Relaxed surfaces of NaO2H4Cl (P21/c)

Miller indices refer to the conventional cell with roughly a = 6.3 Å, b = 10.1 Å, c = 6.5 Å, beta = 114.4°. A slab's termination, or an adsorbate's site, needn't be the most stable one. Unless it was free, the lattice is the bulk crystal's, which may come from another functional.

A (102) slab (20 Cl, 80 H, 20 Na and 40 O atoms), relaxed in r2SCAN+rVV10:
160
Lattice="10.0032 0 0 0 16.4464 0 0 0 25.0786" pbc="T T F"
O 8.72 3.851 7.178
H 7.851 4.297 7.245
H 9.398 4.539 7.247
O 6.284 12.074 7.178
H 7.154 12.52 7.245
H 5.606 12.762 7.247
O 6.135 4.727 7.525
O 8.87 12.95 7.525
Cl 1.545 5.546 7.557
Cl 3.456 13.769 7.557
H 2.655 7.924 7.68
H 2.346 16.148 7.68
H 6.057 5.659 7.79
H 8.948 13.882 7.79
H 5.47 0.096 7.894
H 9.535 8.319 7.894
Na 2.002 2.923 7.976
Na 2.999 11.147 7.976
H 5.523 4.251 8.105
H 9.482 12.474 8.105
O 1.97 0.446 8.175
O 3.032 8.669 8.175
H 0.226 7.014 8.311
H 4.775 15.237 8.311
H 1.058 0.145 8.375
H 3.944 8.368 8.375
Na 8.506 2.131 8.597
Na 6.498 10.354 8.597
Cl 6.005 7.734 8.698
O 9.83 7.838 8.672
Cl 9 15.957 8.698
O 5.174 16.061 8.672
O 0.445 2.767 9.649
Cl 4.087 3.013 9.607
O 4.557 10.99 9.649
Cl 0.915 11.236 9.607
H 1.915 5.853 9.722
H 3.087 14.076 9.722
H 6.018 2.286 9.993
H 8.987 10.509 9.993
Na 3.403 0.355 10.141
H 0.076 3.575 10.059
Na 1.598 8.578 10.141
H 4.926 11.798 10.059
O 6.91 1.934 10.191
H 5.326 6.337 10.243
O 8.094 10.158 10.191
H 9.679 14.56 10.243
H 0.698 2.173 10.383
Na 8.216 7.756 10.435
H 4.303 10.397 10.383
Na 6.789 15.979 10.435
H 4.818 4.893 10.489
H 0.184 13.117 10.489
O 1.783 6.217 10.62
O 3.218 14.44 10.62
H 0.883 5.916 10.852
H 4.119 14.139 10.852
Cl 8.834 5.115 10.953
O 5.09 5.707 10.951
Cl 6.17 13.338 10.953
O 9.915 13.93 10.951
H 7.083 2.282 11.083
H 7.921 10.505 11.083
O 4.998 0.219 11.837
O 0.004 8.442 11.837
Cl 1.284 0.756 11.876
H 3.104 3.445 11.927
Cl 3.718 8.979 11.876
H 1.898 11.669 11.927
H 9.181 0.004 12.073
H 5.824 8.227 12.073
H 5.318 1.026 12.278
O 6.728 7.93 12.287
H 9.687 9.249 12.278
O 8.276 16.153 12.287
Na 3.308 6.251 12.399
Na 1.694 14.475 12.399
H 9.652 3.91 12.53
H 0.351 7.867 12.548
H 5.353 12.133 12.53
H 4.651 16.091 12.548
Na 6.696 5.526 12.679
Na 8.309 13.75 12.679
H 0.316 2.529 12.8
O 3.275 3.848 12.791
H 4.686 10.752 12.8
O 1.727 12.071 12.791
H 4.179 3.55 13.005
H 0.822 11.774 13.005
H 8.106 0.109 13.152
Cl 6.286 2.799 13.202
O 9.999 3.335 13.242
H 6.899 8.332 13.152
Cl 8.719 11.022 13.202
O 5.005 11.558 13.242
H 2.082 1.272 13.996
H 2.92 9.496 13.996
O 4.913 6.071 14.127
Cl 1.169 6.662 14.125
O 0.089 14.294 14.127
Cl 3.833 14.886 14.125
H 9.12 5.862 14.226
H 5.884 14.085 14.226
O 8.22 5.561 14.459
O 6.785 13.784 14.459
Na 1.787 4.022 14.643
H 5.185 6.884 14.589
Na 3.214 12.245 14.643
H 9.82 15.108 14.589
H 5.7 1.381 14.695
H 9.305 9.604 14.695
H 4.677 5.441 14.835
H 0.324 13.664 14.835
O 1.909 1.62 14.887
Na 8.405 3.2 14.938
O 3.093 9.843 14.887
Na 6.6 11.423 14.938
H 9.928 8.203 15.02
H 5.077 16.426 15.02
H 1.016 1.268 15.086
H 3.985 9.492 15.086
O 5.446 0.788 15.43
H 8.088 5.925 15.357
O 9.559 9.011 15.43
H 6.917 14.148 15.357
Cl 9.089 0.542 15.472
Cl 5.916 8.765 15.472
O 0.173 3.939 16.406
Cl 3.998 4.044 16.381
O 4.829 12.163 16.406
Cl 1.003 12.267 16.381
Na 3.505 1.424 16.481
Na 1.497 9.647 16.481
H 6.059 3.41 16.704
H 8.946 11.633 16.704
H 9.777 4.764 16.768
H 5.228 12.987 16.768
O 6.971 3.108 16.903
O 8.033 11.332 16.903
H 4.48 7.527 16.974
H 0.521 15.75 16.974
Na 7.004 0.631 17.103
Na 8.001 8.854 17.103
H 0.469 3.458 17.185
H 4.533 11.682 17.185
H 3.946 6.119 17.288
H 1.056 14.342 17.288
H 7.348 3.853 17.399
H 7.657 12.077 17.399
Cl 8.458 6.232 17.521
Cl 6.547 14.455 17.521
O 3.869 7.051 17.554
O 1.133 15.274 17.554
H 0.605 7.239 17.832
H 2.153 7.481 17.834
H 4.397 15.462 17.832
H 2.849 15.704 17.834
O 1.283 7.927 17.9
O 3.719 16.15 17.9

A (120) slab (12 Cl, 48 H, 12 Na and 24 O atoms), relaxed in r2SCAN+rVV10:
96
Lattice="6.4621 0 0 -1.0424 15.1449 0 0 0 25.9963" pbc="T T F"
H 1.461 14.322 7.206
H 3.002 14.397 7.358
Cl 5.159 13.529 7.496
O 2.18 14.896 7.494
H 4.211 11.399 7.69
H 4.53 9.878 7.76
O 3.949 10.562 8.114
H 2.498 6.589 8.157
O 2.076 7.457 8.152
H 1.149 7.269 8.369
H 0.162 12.204 8.484
H 0.239 0.188 8.681
Na 1.9 9.643 8.917
Cl 2.259 4.151 9.029
Na 2.818 1.33 9.079
O 0.631 11.639 9.129
O 0.527 0.846 9.346
Cl 5.86 8.186 9.529
H 4.608 13.313 9.606
Na -0.147 3.121 9.681
H 4.16 4.895 9.725
H 5.264 5.995 9.685
H 1.002 12.288 9.76
O 5.081 5.089 9.994
H 0.743 0.294 10.118
Na 5.095 10.734 10.248
O 4.411 13.018 10.516
O 4.404 2.021 10.565
H 1.608 5.586 10.688
H 3.487 13.292 10.669
H 0.912 6.945 10.918
H 4.772 1.335 11.15
Cl 1.445 14.102 11.059
H 3.992 2.644 11.195
O 1.252 6.165 11.389
Cl 2.78 9.994 11.428
H 4.414 7.632 11.685
O 0.457 3.209 11.913
H 0.829 10.741 11.966
O -0.093 11.008 12.143
H 1.369 3.367 12.218
Na 5.708 5.187 12.328
H 0.143 2.414 12.382
O 4.471 7.167 12.533
Na -0.761 13.17 12.539
H 3.361 11.557 12.838
H -0.382 10.491 12.921
Cl 5.78 0.512 13.026
Cl 3.392 3.757 12.971
H 2.049 8.922 13.075
H 4.769 7.857 13.159
Na 2.429 6.244 13.457
O 3.658 12.247 13.463
H 2.567 1.855 13.615
Na 2.422 14.227 13.668
H 1.34 0.902 13.778
O 1.76 8.406 13.853
H 0.839 8.672 14.03
O 2.253 1.06 14.083
H 3.715 11.782 14.311
Cl 5.349 9.42 14.569
O 0.416 13.249 14.607
H 5.18 1.625 14.801
H 4.4 2.934 14.847
Cl 0.223 5.312 14.937
H 0.755 12.469 15.078
H 4.642 6.121 15.328
H 0.059 13.828 15.308
O 4.768 2.248 15.432
O 3.718 6.396 15.48
Na 3.035 8.68 15.749
H 1.967 3.975 15.878
O 3.049 14.325 16.002
H 0.666 7.126 16.237
Na 2.857 1.148 16.315
H 2.866 13.419 16.311
H 3.97 14.519 16.272
H 3.521 6.101 16.39
Cl 2.269 11.228 16.468
O 2.183 3.423 16.651
Na -0.109 2.939 16.918
O 1.036 7.775 16.868
Cl 0.451 0.118 16.967
Na -0.232 9.771 17.079
H 2.471 4.081 17.315
H 1.505 7.21 17.512
H 0.519 12.144 17.627
O -0.408 11.957 17.844
H -0.831 12.825 17.839
O 4.18 8.851 17.882
H 3.599 9.536 18.237
H 3.919 8.014 18.307
O 5.95 4.518 18.503
Cl 2.97 5.885 18.501
H 5.127 5.017 18.638
H 0.206 5.092 18.79

A (101) slab (12 Cl, 48 H, 12 Na and 24 O atoms), relaxed in r2SCAN+rVV10:
96
Lattice="10.0032 0 0 0 10.7913 0 0 0 27.7037" pbc="T T F"
H 8.84 3.338 8.318
H 1.953 0.412 8.502
O 9.404 2.88 8.948
H 9.107 1.945 8.978
H 6.101 10.63 9.1
O 1.768 0.788 9.368
H 8.936 5.883 9.526
H 0.863 0.457 9.571
O 8.045 5.514 9.646
Cl 8.791 10.707 9.635
Na 1.661 3.249 9.656
Cl 1.276 5.968 9.717
O 5.385 10.35 9.684
H 5.565 9.405 9.85
H 7.51 6.238 10.012
H 2.672 7.859 10.376
H 0.093 7.491 10.771
H 9.523 8.932 10.812
Na 3.423 0.135 10.981
Na 8.524 3.71 11.021
O 3.079 8.486 10.997
Cl 3.924 2.904 11.186
H 3.966 8.117 11.175
Cl 6.198 7.772 11.271
O 9.78 8.184 11.383
H 5.986 2.468 11.467
Na 6.896 10.631 11.626
O 0.644 3.022 11.735
O 6.892 2.225 11.754
H 1.681 5.8 11.832
H 0.906 2.143 12.081
H 1.097 3.663 12.3
H 4.794 4.643 12.361
H 5.364 6.079 12.446
H 6.843 2.319 12.726
O 1.658 5.81 12.813
O 4.891 10.682 12.846
Cl 1.315 0.272 12.879
Na 1.572 8.323 12.889
O 5.067 5.329 12.996
H 0.712 5.664 13.032
H 9.254 10.447 13.105
Na 8.241 7.785 13.179
Cl 8.726 5.117 13.286
H 3.33 2.952 13.38
H 4.56 9.924 13.37
O 8.345 10.198 13.367
H 4.947 0.629 13.469
H 9.949 1.924 14.235
O 3.343 3.146 14.336
H 9.561 3.42 14.333
H 8.331 10.392 14.324
Cl 3.724 8.226 14.417
Na 3.239 5.559 14.525
H 4.253 2.897 14.599
H 5.714 7.68 14.672
O 0.066 8.015 14.708
Cl 6.316 2.281 14.824
Na 6.573 5.021 14.815
O 9.893 2.662 14.858
O 6.66 7.534 14.891
H 1.842 0.233 14.978
H 0.362 7.265 15.258
H 9.795 8.701 15.343
H 6.099 9.681 15.403
H 5.907 0.41 15.623
H 6.683 7.544 15.872
O 1.89 0.327 15.95
O 5.646 10.322 15.968
Na 1.895 2.713 16.078
H 0.984 0.085 16.237
O 4.778 5.16 16.32
Cl 1.196 5.572 16.433
H 8.968 5.227 16.528
Cl 8.925 10.44 16.518
Na 8.425 2.418 16.723
O 8.081 4.858 16.707
Na 3.522 9.634 16.683
H 4.522 4.412 16.892
H 5.094 5.852 16.932
H 7.673 5.485 17.328
H 2.509 7.106 17.692
H 0.564 3.939 17.854
O 0.383 2.994 18.02
Cl 6.277 7.376 17.987
Na 6.662 10.095 18.048
H 5.865 2.095 18.133
Cl 3.79 2.637 18.069
O 3.044 7.83 18.058
H 3.934 7.461 18.178
O 6.77 1.764 18.336
H 1.1 2.714 18.603
H 4.106 0.607 18.726
O 4.403 10.464 18.755
H 6.955 2.14 19.202
H 3.838 10.006 19.386

A (010) slab (8 Cl, 32 H, 8 Na and 16 O atoms), relaxed in r2SCAN+rVV10:
64
Lattice="6.2984 0 0 -2.7803 5.8334 0 0 0 35.2219" pbc="T T F"
H 2.29 4.401 7.008
O 2.942 4.419 7.712
H 3.04 3.486 8.003
H -1.164 4.66 8.443
Cl 3.586 1.601 8.847
Na 5.845 0.22 9.39
O -1.092 4.936 9.364
H -0.413 5.641 9.362
H 1.084 2.546 10.592
O 0.366 1.919 10.776
Na 4.602 3.175 10.9
Cl 2.241 4.522 11.454
H 0.564 1.622 11.686
H 4.342 0.644 12.22
H 0.272 4.37 12.399
O 4.064 1.529 12.518
O -0.648 4.261 12.701
H 3.14 1.431 12.812
H -0.937 5.143 13.002
H 2.847 4.152 13.53
Cl 1.171 1.239 13.786
Na -1.176 2.625 14.307
O 3.052 3.867 14.442
H 2.371 3.199 14.622
H 3.795 0.286 15.672
O 4.467 0.968 15.836
Na -2.536 5.552 15.916
Cl -0.164 4.164 16.388
H 4.27 1.263 16.746
H 0.524 2.242 17.182
H 1.79 4.349 17.406
O 0.816 1.365 17.494
O 2.702 4.468 17.728
H 1.728 1.485 17.816
H 2.995 3.591 18.04
H -0.752 4.57 18.476
Cl 3.683 1.669 18.834
Na 6.054 0.282 19.306
O -0.949 4.866 19.386
H -0.277 5.548 19.55
H 1.147 2.634 20.6
O 0.466 1.967 20.78
Na 4.694 3.208 20.915
Cl 2.347 4.594 21.436
H 0.671 1.681 21.692
H 4.455 0.691 22.22
H 0.378 4.403 22.41
O 4.166 1.572 22.521
O -0.546 4.305 22.703
H 3.246 1.464 22.823
H -0.824 5.19 23.002
H 2.954 4.211 23.536
Cl 1.277 1.312 23.768
Na -1.084 2.658 24.322
O 3.152 3.914 24.446
H 2.434 3.287 24.63
Na -2.327 5.613 25.832
H 3.931 0.192 25.86
O 4.61 0.898 25.858
Cl -0.068 4.232 26.375
H 4.682 1.173 26.779
H 0.478 2.347 27.219
O 0.576 1.415 27.51
H 1.228 1.432 28.214

A (110) slab (12 Cl, 48 H, 12 Na and 24 O atoms), relaxed in r2SCAN+rVV10:
96
Lattice="6.4621 0 0 2.7098 11.5061 0 0 0 31.4536" pbc="T T F"
H 1.315 4.706 7.371
H 4.219 6.412 7.982
O 1.218 4.671 8.326
H 1.805 3.944 8.624
O 4.429 6.105 8.869
H 2.256 8.781 9.219
H 4.794 6.921 9.303
O 6.6 2.075 9.38
Na 5.567 4.097 9.446
H 1.071 2.108 9.641
O 8.282 8.065 9.694
H 6.245 1.294 9.842
H 7.337 8.334 9.753
Cl 5.266 8.783 10.009
Cl 3.135 3.093 10.144
Na 2.35 5.83 10.129
H 2.595 1.218 11.344
Cl 8.538 11.23 11.3
Cl 6.549 5.336 11.635
Na 3.054 8.715 11.705
H 1.375 0.355 11.773
H 4.511 6.17 11.92
O 2.299 0.574 12.009
O 3.574 6.432 11.977
H 4.504 2.78 12.315
Na 6.245 10.085 12.27
H 7.113 7.328 12.419
H 5.2 1.424 12.492
O 7.467 8.135 12.836
H 1.377 3.712 12.879
H 3.295 6.261 12.897
O 4.847 2.186 12.998
O 4.296 9.367 13.529
H 7.734 7.837 13.72
O 1.671 3.405 13.751
H 5.881 5.31 13.758
H 3.935 10.138 14.008
Na 2.848 1.412 14.134
H 2.014 4.215 14.176
H 4.654 8.806 14.237
O 6.799 10.95 14.427
O 5.593 5.122 14.668
H 4.675 5.446 14.734
H 7.722 11.166 14.655
Na 6.084 2.839 14.912
Cl 2.629 6.188 14.956
H 6.539 10.233 15.032
Cl 0.568 0.276 15.289
Cl 5.894 8.421 16.165
H 2.633 9.97 16.422
Cl 3.833 2.509 16.498
Na 6.841 5.857 16.542
H 1.787 3.25 16.72
O 0.87 3.575 16.786
H 7.912 9.037 16.799
O 2.372 9.253 17.027
H 4.518 11.396 17.217
H 4.448 4.481 17.277
Na 3.614 7.285 17.32
H 5.237 10.065 17.445
H 5.19 0.859 17.734
H 7.043 3.386 17.696
O 4.791 5.291 17.702
O 4.876 10.835 17.925
O 1.615 6.511 18.455
O 5.457 0.562 18.617
H 3.168 2.436 18.557
H 5.085 4.985 18.574
H 5.811 1.369 19.034
H 7.724 7.273 18.962
H 1.958 5.917 19.138
Na 2.927 10.118 19.184
O 4.164 8.123 19.445
O 2.888 2.265 19.477
H 1.951 2.527 19.534
H 5.087 8.341 19.681
Na 6.118 11.488 19.748
Cl 6.376 3.36 19.818
H 3.867 7.479 20.109
Cl 7.096 8.973 20.154
Na 4.112 2.867 21.324
Cl 3.327 5.603 21.31
Cl 3.906 11.419 21.445
H 6.68 7.403 21.612
H 5.587 0.363 21.7
O 4.642 0.631 21.759
H 5.391 6.588 21.812
Na 7.357 4.599 22.007
O 6.324 6.621 22.074
H 1.668 1.776 22.15
H 6.916 11.422 22.234
O 2.033 2.592 22.585
H 4.657 4.753 22.83
O 5.244 4.026 23.128
H 2.243 2.284 23.471
H 5.147 3.991 24.083

A (011) slab (12 Cl, 48 H, 12 Na and 24 O atoms), relaxed in r2SCAN+rVV10:
96
Lattice="6.2984 0 0 -2.7803 11.5798 0 0 0 29.8072" pbc="T T F"
H 0.432 4.955 7.443
O 0.81 4.069 7.545
O -1.009 6.315 7.783
H 1.669 4.175 7.986
H 4.626 5.635 8.016
Na -1.673 8.548 8.062
Cl 4.72 0.124 8.254
H -0.093 11.025 8.297
Na 5.681 2.561 8.432
O -0.974 10.627 8.435
H -0.586 6.475 8.65
H 2.46 9.861 8.986
Cl 3.568 4.163 9.275
O 2.715 8.946 9.259
H -1.249 10.937 9.311
H 1.871 8.494 9.416
H 4.24 0.591 10.26
Cl -0.136 7.661 10.384
O 0.298 2.462 10.57
H 2.972 5.784 10.606
H 0.534 1.562 10.874
H 1.026 3.01 10.897
H 1.778 6.668 11.038
O 4.002 0.857 11.174
O 2.714 6.491 11.232
H 3.081 0.555 11.282
Na 3.727 8.646 11.411
Cl -1.634 11.194 11.618
Na 4.549 3.085 11.689
H -0.773 5.902 11.688
H 0.955 9.224 11.822
O -0.985 5.231 12.361
O 1.671 9.351 12.463
H -0.293 5.357 13.03
Na 2.325 11.528 13.039
Cl 2.221 3.376 13.169
H 1.475 8.686 13.152
H 0.248 2.491 13.506
Na 3.258 5.904 13.461
O 5.628 2.173 13.59
O 4.301 8.013 13.581
H -0.433 11.564 13.698
H -1.084 7.783 13.834
H 2.838 1.407 13.948
O 3.032 0.478 14.18
H 4.027 8.739 14.172
Cl 0.88 7.002 14.421
H 5.374 2.331 14.518
H 1.662 3.546 15.289
Cl 3.376 10.455 15.386
O 4.005 5.4 15.627
H 0.229 8.718 15.635
H 4.198 4.47 15.859
H -0.959 9.674 15.973
H 4.688 5.893 16.109
O 1.408 3.704 16.218
O -0.045 9.444 16.226
H 0.49 3.386 16.301
Na 0.998 11.553 16.347
Cl 4.815 2.501 16.638
H 2.78 8.771 16.655
H 1.031 0.521 16.777
Na 1.931 5.929 16.768
O 2.585 8.106 17.344
O 1.723 0.647 17.447
H 3.301 8.233 17.985
Na 2.487 2.792 18.118
H -1.269 11.555 18.119
Cl -0.409 6.263 18.189
Na 0.529 8.811 18.397
H 3.955 5.322 18.525
O 3.035 5.02 18.633
O 1.542 10.966 18.576
H 2.478 10.789 18.769
H -0.289 2.868 18.91
H 0.204 4.315 18.933
H 4.064 0.094 19.201
O 0.44 3.415 19.238
Cl -1.907 9.796 19.424
H 2.796 5.286 19.547
H 2.385 8.963 20.391
Cl 3.468 1.714 20.532
H -0.793 6.52 20.496
O 1.541 8.511 20.548
H 1.796 7.596 20.821
H -1.457 10.982 21.158
Na 1.355 3.317 21.375
O -1.069 6.83 21.373
H 4.349 6.432 21.51
Cl 2.316 5.753 21.554
Na -0.369 8.909 21.745
H 2.411 0.242 21.791
H 5.367 1.702 21.822
O -1.034 11.143 22.024
O -0.072 1.808 22.262
H 0.305 0.922 22.364

A (102) slab (20 Cl, 80 H, 20 Na and 40 O atoms), relaxed in r2SCAN+rVV10 with the first 108 atoms held:
160
Lattice="10.0032 0 0 0 16.4464 0 0 0 30.5608" pbc="T T F"
Na 3.308 0.332 11.746
O 6.789 2.066 11.679
H 9.805 3.422 11.7
Na 1.694 8.555 11.746
O 8.216 10.29 11.679
H 5.427 6.196 11.878
H 9.578 14.419 11.878
H 0.425 2.027 11.981
Na 8.31 7.891 12.112
Na 6.695 16.114 12.112
H 4.804 4.801 12.159
O 1.788 6.157 12.18
H 0.198 13.024 12.159
O 3.214 14.38 12.18
H 0.884 5.866 12.393
H 4.118 14.089 12.393
H 6.947 2.448 12.553
Cl 8.806 5.175 12.563
O 5.12 5.611 12.591
H 8.058 10.672 12.553
Cl 6.199 13.398 12.563
O 9.885 13.835 12.591
O 4.884 0.278 13.502
Cl 1.198 0.714 13.529
H 3.056 3.44 13.539
O 0.118 8.501 13.502
Cl 3.804 8.937 13.529
H 1.946 11.664 13.539
H 9.119 0.023 13.699
H 5.885 8.246 13.699
H 5.199 1.088 13.934
O 6.789 7.955 13.913
H 9.805 9.311 13.934
O 8.216 16.178 13.913
Na 3.308 6.221 13.98
Na 1.694 14.444 13.98
H 9.578 3.862 14.112
H 5.427 12.085 14.112
H 0.425 7.916 14.215
H 4.577 16.139 14.215
Na 6.695 5.557 14.346
Na 8.31 13.78 14.346
H 0.198 2.467 14.393
O 3.214 3.823 14.414
H 4.804 10.69 14.393
O 1.788 12.046 14.414
H 4.118 3.532 14.627
H 0.884 11.755 14.627
H 8.058 0.114 14.787
Cl 6.199 2.84 14.797
O 9.885 3.277 14.825
H 6.947 8.337 14.787
Cl 8.806 11.063 14.797
O 5.12 11.5 14.825
O 4.884 6.166 15.736
O 0.118 14.39 15.736
H 1.946 1.106 15.773
Cl 1.198 6.603 15.763
H 3.056 9.329 15.773
Cl 3.804 14.826 15.763
H 9.119 5.912 15.933
H 5.885 14.135 15.933
O 8.216 5.621 16.147
O 6.789 13.844 16.147
Na 1.694 3.887 16.214
H 5.199 6.977 16.168
Na 3.308 12.11 16.214
H 9.805 15.2 16.168
H 5.427 1.528 16.346
H 9.578 9.751 16.346
H 4.577 5.582 16.449
H 0.425 13.805 16.449
H 4.804 0.133 16.627
O 1.788 1.488 16.648
Na 8.31 3.222 16.58
H 0.198 8.356 16.627
O 3.214 9.711 16.648
Na 6.695 11.446 16.58
H 0.884 1.197 16.861
H 4.118 9.421 16.861
Cl 8.806 0.506 17.031
H 8.058 6.003 17.021
Cl 6.199 8.729 17.031
H 6.947 14.226 17.021
O 5.12 0.943 17.059
O 9.885 9.166 17.059
O 0.118 3.832 17.97
Cl 3.804 4.269 17.997
H 1.946 6.995 18.007
O 4.884 12.055 17.97
Cl 1.198 12.492 17.997
H 3.056 15.218 18.007
H 5.885 3.577 18.167
H 9.119 11.801 18.167
Na 3.308 1.553 18.448
O 6.789 3.287 18.381
H 9.805 4.642 18.402
Na 1.694 9.776 18.448
O 8.216 11.51 18.381
H 5.199 12.865 18.402
H 5.427 7.416 18.58
H 0.425 3.247 18.683
H 4.577 11.47 18.683
Na 6.695 0.888 18.814
Na 8.31 9.111 18.814
H 4.804 6.021 18.861
O 1.788 7.377 18.882
O 3.214 15.6 18.882
H 9.689 1.981 7.262
O 9.885 1.829 8.19
H 9.701 0.889 8.366
Cl 1.202 5.346 9.142
H 9.066 4.765 9.206
H 2.125 16.039 9.38
O 8.184 4.46 9.498
Na 1.692 2.768 9.595
H 9.715 8.524 9.624
H 5.992 15.606 9.658
H 0.214 7.072 9.857
O 1.787 0.277 9.967
Na 8.273 2.209 9.962
Cl 8.73 15.972 10.054
H 0.865 16.441 10.159
O 9.879 7.875 10.317
O 5.252 15.555 10.277
H 8.143 4.803 10.405
H 5.318 14.654 10.64
O 0.12 2.612 11.263
Cl 3.837 2.983 11.283
H 1.916 5.767 11.293
Cl 1.324 11.312 11.343
H 5.869 2.351 11.489
H 9.09 10.653 11.451
H 2.828 13.625 11.708
H 7.83 12.265 18.853
H 0.868 7.092 19.072
H 4.088 15.237 19.11
Cl 6.326 14.577 19.218
H 6.917 3.677 19.268
Cl 8.838 6.46 19.277
O 5.121 6.832 19.297
H 0.316 11.236 19.921
O 4.878 1.568 20.244
H 3.142 4.641 20.156
O 0.25 10.334 20.284
H 5.867 9.449 20.402
Cl 3.728 9.917 20.507
Na 3.272 7.234 20.599
O 6.788 9.167 20.594
H 5.216 2.371 20.704
H 4.714 0.92 20.936
H 0.99 10.284 20.903
Na 6.694 6.676 20.966
O 3.183 4.983 21.062
H 7.127 9.851 21.181
Cl 6.204 4.098 21.419
H 4.065 4.679 21.355
H 4.699 8.554 22.195
O 4.884 7.615 22.37
H 4.688 7.463 23.299

A (100) slab (12 Cl, 48 H, 12 Na and 24 O atoms), relaxed in r2SCAN+rVV10 with the first 40 atoms held:
96
Lattice="6.4621 0 0 0 10.0032 0 0 0 30.5912" pbc="T T F"
H 0.6 5.199 11.81
H 5.125 6.947 11.754
H 1.894 8.058 11.754
H 3.831 9.805 11.81
H 6.383 0.198 13.096
H 3.152 4.804 13.096
H 1.859 1.946 13.152
H 5.09 3.056 13.152
Cl 6.393 6.199 13.646
Cl 3.162 8.806 13.646
H 1.95 5.427 13.857
H 5.181 9.578 13.857
H 2.545 0.884 14.001
O 2.187 1.788 14.048
O 5.418 3.214 14.048
H 5.776 4.118 14.001
O 2.865 5.12 13.968
O 6.096 9.885 13.968
Na 4.119 6.695 15.198
Na 0.888 8.31 15.198
Na 0.155 1.694 15.393
Na 3.386 3.308 15.393
O 2.086 6.789 16.543
O 5.317 8.216 16.543
O 1.408 0.118 16.624
O 4.639 4.884 16.624
H 1.728 5.885 16.59
H 4.96 9.119 16.59
H 2.323 0.425 16.734
H 5.554 4.577 16.734
Cl 4.342 1.198 16.945
Cl 1.111 3.804 16.945
H 2.415 6.947 17.439
H 5.646 8.058 17.439
H 4.352 5.199 17.496
H 1.121 9.805 17.496
H 3.674 0.198 18.781
H 5.611 1.946 18.838
H 2.38 3.056 18.838
H 0.442 4.804 18.781
H 5.957 5.45 7.372
H 2.726 9.554 7.372
H 4.725 2.112 7.508
H 1.494 2.889 7.508
Cl 2.563 6.115 8.013
Cl 5.794 8.89 8.013
H 4.598 5.456 8.104
H 1.367 9.548 8.104
O 5.53 5.152 8.183
O 2.299 9.853 8.183
H 5.248 0.881 8.286
H 2.017 4.121 8.286
O 4.92 1.806 8.398
O 1.688 3.196 8.398
Na 0.332 6.767 9.526
Na 3.563 8.238 9.526
Na 2.879 1.633 9.695
Na 6.11 3.368 9.695
O 4.109 0.08 10.918
O 0.878 4.921 10.918
H 4.44 5.867 10.914
O 4.787 6.779 10.86
O 1.556 8.226 10.86
H 1.209 9.138 10.914
H 5.032 0.381 11.004
H 1.801 4.62 11.004
Cl 0.604 1.228 11.237
Cl 3.835 3.774 11.237
Cl 3.669 6.23 19.354
Cl 0.438 8.775 19.354
H 5.703 5.383 19.587
H 2.472 9.622 19.587
H 6.295 0.865 19.677
O 5.949 1.777 19.731
O 2.718 3.225 19.731
H 3.064 4.136 19.677
O 0.165 5.082 19.674
O 3.396 9.923 19.674
Na 1.394 6.635 20.896
Na 4.625 8.37 20.896
Na 3.941 1.765 21.065
Na 0.71 3.236 21.065
O 5.816 6.808 22.193
O 2.585 8.197 22.193
H 5.488 5.882 22.306
H 2.257 9.123 22.306
O 5.205 0.15 22.409
O 1.974 4.851 22.409
H 6.137 0.455 22.487
H 2.906 4.547 22.487
Cl 1.711 1.113 22.578
Cl 4.942 3.889 22.578
H 6.011 7.114 23.084
H 2.78 7.891 23.084
H 4.779 0.449 23.219
H 1.547 4.553 23.219

A (021) slab (12 Cl, 48 H, 12 Na and 24 O atoms), relaxed in r2SCAN+rVV10:
96
Lattice="6.2809 0 0 0.803 15.3432 0 0 0 26.5466" pbc="T T F"
H 1.809 1.847 7.37
O 3.905 13.682 7.506
H 1.613 11.568 7.807
H 4.14 12.822 7.9
H 4.568 14.274 7.894
O 1.655 1.407 8.213
O 0.699 4.316 8.245
H 0.38 5.217 8.424
Na 1.924 14.437 8.445
O 1.252 12.171 8.463
H 1.611 4.303 8.577
H 6.625 11.839 8.644
H 2.289 1.861 8.808
Na 5.915 2.497 9.116
Cl 4.712 11.141 9.286
Cl 6.233 7.225 9.399
Cl 3.484 3.548 9.641
Cl 5.85 15.244 9.559
Na 3.976 8.591 9.959
H 3.097 5.703 10.147
H 1.124 9.044 10.093
H 1.904 6.693 10.194
H 3.901 14.347 10.308
O 2.834 6.582 10.477
O 2.977 14.093 10.473
O 1.804 9.523 10.605
Na 2.374 11.805 10.594
H 6.419 13.567 10.98
H 5.893 12.143 11.125
H 5.634 6.14 11.184
O 0.423 2.627 11.285
H 2.714 14.544 11.3
H 4.366 0.798 11.478
H 1.142 3.238 11.507
H 1.65 9.194 11.512
O 6.581 12.739 11.468
H 0.64 1.82 11.79
O 5.405 5.744 12.051
Na 4.636 3.518 12.16
O 4.409 8.773 12.235
O 4.114 1.209 12.324
H 3.192 0.939 12.489
H 6.094 6.092 12.639
H 5.324 8.656 12.551
H 4.102 9.634 12.577
Na 3.35 6.759 12.801
Cl 1.228 0.137 13.099
Cl 3.333 11.599 13.176
Cl 2.314 4.262 13.448
Cl 1.012 8.144 13.37
Na 0.995 12.983 13.745
H 4.532 13.65 13.908
H 6.524 10.109 13.969
H 5.301 11.086 13.996
H 0.35 3.46 14.057
O 5.708 3.19 14.222
O 6.217 10.969 14.311
Na 5.186 0.88 14.387
O 5.22 13.999 14.495
H 2.902 2.579 14.756
H 2.399 1.161 15.04
H 2.695 10.549 15.035
H 5.457 3.601 15.068
O 4.044 7.003 15.079
H 1.631 5.199 15.247
O 3.119 1.772 15.262
H 4.733 7.6 15.422
H 4.992 13.602 15.363
H 4.206 6.175 15.566
O 2.541 10.22 15.941
Na 1.971 7.937 15.953
O 1.368 5.649 16.073
O 1.511 13.16 16.07
H 0.444 5.395 16.239
H 2.441 13.049 16.352
H 1.248 14.039 16.4
H 3.221 10.698 16.453
Na 6.65 11.151 16.587
Cl 0.058 0.851 16.906
Cl 4.776 4.498 16.988
Cl 4.393 12.517 17.148
Cl 5.914 8.601 17.26
Na 3.908 1.902 17.43
H 1.253 2.538 17.738
H 4 7.903 17.903
H 1.931 0.096 17.97
Na 2.421 5.306 18.102
O 3.093 7.571 18.083
H 3.965 14.525 18.122
O 2.843 0.083 18.302
O 1.887 2.992 18.333
H 6.486 6.92 18.646
H 6.058 5.468 18.653
H 2.732 8.174 18.74
O 0.44 6.06 19.04
H 1.733 2.552 19.177
